Relaxed structures from a DFT study of the aqueous equilibrium [SiF4(OH)(H2O)]⁻ ⇌ [SiF4(OH)2]²⁻ + H⁺

They can include metastable forms and fragments. Learned potentials proposed many of the starting structures.

A dissolved species (4 F, 1 H, 1 O and 1 Si atoms, charge -1, singlet), relaxed in B3LYP-D4 in a continuum of water:
7
pbc="F F F"
Si -0.025 0.295 -0.061
F -1.52 0.972 -0.095
F -0.462 -0.683 -1.385
F 1.118 1.014 -0.993
F 0.395 1.309 1.222
O 0.317 -1.031 0.881
H 0.178 -1.876 0.43

A dissolved species (4 F, 3 H, 2 O and 1 Si atoms, charge -1, singlet), relaxed in B3LYP-D4 in a continuum of water:
10
pbc="F F F"
Si 0.078 -0.389 -0.496
F 1.742 -0.092 -0.336
F 0.297 -1.697 -1.518
F -1.608 -0.473 -0.552
F 0.037 0.74 -1.757
O 0.044 -1.233 0.997
O -0.18 1.329 0.648
H -0.668 1.15 1.469
H -0.673 2.03 0.189
H 0.931 -1.366 1.357

A dissolved species (4 F, 3 H, 2 O and 1 Si atoms, charge -1, singlet), relaxed in B3LYP-D4 in a continuum of water:
10
pbc="F F F"
Si 0.171 -0.289 0.28
F -0.054 -1.325 -1.04
F 0.042 1.012 1.355
F -1.09 -1.061 1.084
F 1.244 0.631 -0.66
O -1.344 0.779 -0.701
O 1.37 -1.177 1.097
H -1.264 1.74 -0.582
H 2.267 -0.939 0.828
H -1.341 0.63 -1.662

A dissolved species with 12 outer waters (4 F, 25 H, 13 O and 1 Si atoms, charge -1, singlet), relaxed in B3LYP-D4 in a continuum of water:
43
pbc="F F F"
Si -1.731 0.143 1.763
F -2.897 0.68 2.791
F -2.704 -1.222 1.462
F -1.854 0.541 0.171
F -0.888 1.587 2.033
O -0.449 -0.744 2.283
H -0.475 -1.735 2.188
O -2.173 -3.533 -0.01
H -1.809 -3.32 -0.903
H -2.504 -2.686 0.342
O -0.509 3.6 -4.188
H -0.008 3.076 -3.517
H 0.053 3.589 -4.978
O 3.415 1.379 -1.738
H 2.55 1.725 -2.073
H 4.073 1.565 -2.424
O 2.381 -1.014 -0.702
H 2.865 -0.26 -1.104
H 2.358 -0.803 0.259
O -1.067 -2.926 -2.463
H -0.704 -2.02 -2.294
H -1.726 -2.807 -3.164
O 0.841 2.145 -2.273
H 0.472 1.233 -2.216
H 0.688 2.527 -1.371
O 2.188 -0.233 1.963
H 2.656 -0.708 2.665
H 1.222 -0.361 2.146
O 3.134 2.183 0.939
H 3.378 1.926 0.024
H 2.841 1.343 1.359
O 0.627 3.142 0.271
H 1.531 2.866 0.562
H 0.026 2.615 0.832
O -0.048 -0.471 -1.792
H -0.659 -0.191 -1.087
H 0.802 -0.705 -1.332
O -5.22 -0.872 3.466
H -4.424 -0.373 3.21
H -5.656 -0.309 4.123
O -0.295 -3.409 1.959
H -0.898 -3.572 1.187
H 0.597 -3.592 1.628

A dissolved species with 12 outer waters (4 F, 27 H, 14 O and 1 Si atoms, charge -1, singlet), relaxed in B3LYP-D4 in a continuum of water:
46
pbc="F F F"
Si 0.918 -1.2 1.292
F 2.056 0.021 1.703
F 2.049 -1.799 0.155
F -0.168 -2.435 0.81
F 1.553 -2.227 2.493
O -0.272 -0.513 2.322
O 0.298 -0.108 -0.093
H -0.245 0.465 2.36
H -0.669 0.149 -0.134
H 0.581 -0.217 -1.045
O 0.659 3.211 -0.194
H 0.848 4.162 -0.189
H 1.55 2.761 -0.203
O -2.88 -1.066 2.314
H -1.889 -0.937 2.29
H -3.087 -1.507 1.475
O -0.473 2.321 2.181
H -0.167 2.899 2.895
H -0.066 2.68 1.355
O -2.188 0.643 -0.614
H -1.893 1.313 -1.27
H -2.609 1.124 0.14
O -0.772 2.271 -2.32
H -1.033 2.971 -2.937
H -0.24 2.711 -1.608
O 0.685 -0.062 -2.73
H 0.164 0.772 -2.771
H 0.084 -0.789 -3.033
O -3.148 1.664 1.743
H -2.248 1.977 1.992
H -3.166 0.724 2.04
O -0.956 -2.164 -3.302
H -1.491 -2.19 -2.467
H -1.603 -2.038 -4.013
O 3.294 -0.261 -1.827
H 3.03 -0.863 -1.103
H 2.455 -0.158 -2.326
O 2.99 -4.486 1.929
H 2.472 -3.677 2.125
H 2.943 -5.007 2.744
O 2.995 1.877 -0.04
H 2.701 1.273 0.674
H 3.166 1.252 -0.782
O -2.29 -2.109 -0.901
H -2.391 -1.133 -0.84
H -1.547 -2.297 -0.291

A dissolved species (4 F, 2 H, 2 O and 1 Si atoms, charge -2, singlet), relaxed in B3LYP-D4 in a continuum of water:
9
pbc="F F F"
Si -0.372 0.029 -0.112
F -0.486 -0.884 1.369
F -0.316 0.846 -1.634
F -1.262 -1.251 -0.891
F -1.883 0.781 0.244
O 0.412 1.383 0.713
O 1.17 -0.748 -0.498
H 1.368 -1.429 0.158
H 1.369 1.273 0.651

A dissolved species (4 F, 2 H, 2 O and 1 Si atoms, charge -2, singlet), relaxed in B3LYP-D4 in a continuum of water:
9
pbc="F F F"
Si -0.247 -0.005 -0.235
F -1.643 -0.53 -1.102
F -0.076 1.322 -1.351
F -1.288 1.018 0.719
F 0.723 -0.96 -1.327
O -0.451 -1.357 0.869
O 1.183 0.533 0.65
H 0.237 -1.338 1.546
H 1.563 1.316 0.231

A dissolved species with 12 outer waters (4 F, 26 H, 14 O and 1 Si atoms, charge -2, singlet), relaxed in B3LYP-D4 in a continuum of water:
45
pbc="F F F"
Si -0.682 0.934 -0.368
F -1.994 1.895 0.153
F -1.263 1.086 -1.992
F -1.72 -0.467 -0.175
F 0.269 2.335 -0.59
O -0.114 0.717 1.28
O 0.602 -0.105 -1.031
H 0.788 1.083 1.42
H 1.041 -0.626 -0.344
O -1.151 -3.102 0.29
H -0.599 -3.471 -0.439
H -1.378 -2.193 0.005
O -4.364 -0.454 0.572
H -4.343 -0.079 1.481
H -3.432 -0.408 0.277
O -1.63 1.469 3.328
H -1.184 1.085 4.098
H -1.071 1.195 2.542
O -4.22 0.648 3.141
H -4.357 -0.031 3.819
H -3.27 0.918 3.236
O 0.474 -1.792 2.135
H -0.044 -2.385 1.543
H 0.188 -0.882 1.857
O 0.4 -4.08 -1.802
H 0.395 -3.246 -2.341
H 1.321 -4.191 -1.522
O 3.614 2.728 -0.487
H 3.282 2.157 -1.227
H 4.579 2.67 -0.535
O 2.525 1.139 -2.42
H 1.804 0.68 -1.903
H 3.11 0.429 -2.721
O 2.581 1.382 1.724
H 2.963 1.874 0.961
H 2.829 0.443 1.565
O 0.184 -1.715 -3.111
H 0.877 -1.49 -3.749
H 0.316 -1.081 -2.349
O -1.642 3.494 -3.158
H -2.414 3.361 -3.726
H -1.506 2.625 -2.718
O 3.032 -1.363 1.322
H 2.108 -1.621 1.582
H 3.095 -1.568 0.377
